Relaxed structures: Na3Cl2Br

Biaxial strain was applied to Na3Cl2Br in the (0001) plane. Positive strain is tensile. Indices refer to the conventional cell of the ordered crystal (P-6m2). The atoms and the rest of the lattice relaxed, so that the only stress is the imposed one.

Na3Cl2Br (P-6m2), -3% biaxial strain in the (0001) plane, relaxed in PBEsol:
{"group": "P-6m2", "cell": {"a": 3.825, "c": 10.651}, "sites": [["Br", "1a", 0, 0, 0], ["Cl", "2h", "1/3", "2/3", 0.3338], ["Na", "1f", "2/3", "1/3", 0.5], ["Na", "2i", "2/3", "1/3", 0.1745]]}

Na3Cl2Br (P-6m2), -1.5% biaxial strain in the (0001) plane, relaxed in PBEsol:
{"group": "P-6m2", "cell": {"a": 3.885, "c": 10.577}, "sites": [["Br", "1a", 0, 0, 0], ["Cl", "2h", "1/3", "2/3", 0.3331], ["Na", "1f", "2/3", "1/3", 0.5], ["Na", "2i", "2/3", "1/3", 0.174]]}

Na3Cl2Br (P-6m2), +1.5% biaxial strain in the (0001) plane, relaxed in PBEsol:
{"group": "P-6m2", "cell": {"a": 4.003, "c": 10.444}, "sites": [["Br", "1a", 0, 0, 0], ["Cl", "2h", "1/3", "2/3", 0.3316], ["Na", "1f", "2/3", "1/3", 0.5], ["Na", "2i", "2/3", "1/3", 0.173]]}

Na3Cl2Br (P-6m2), +3% biaxial strain in the (0001) plane, relaxed in PBEsol:
{"group": "P-6m2", "cell": {"a": 4.062, "c": 10.385}, "sites": [["Br", "1a", 0, 0, 0], ["Cl", "2h", "1/3", "2/3", 0.3308], ["Na", "1f", "2/3", "1/3", 0.5], ["Na", "2i", "2/3", "1/3", 0.1724]]}

Na3Cl2Br (P-6m2), +3% biaxial strain in the (0001) plane, other dimensions held, relaxed in PBEsol:
{"group": "P-6m2", "cell": {"a": 4.062, "c": 10.508}, "sites": [["Br", "1a", 0, 0, 0], ["Cl", "2h", "1/3", "2/3", 0.3313], ["Na", "1f", "2/3", "1/3", 0.5], ["Na", "2i", "2/3", "1/3", 0.1726]]}
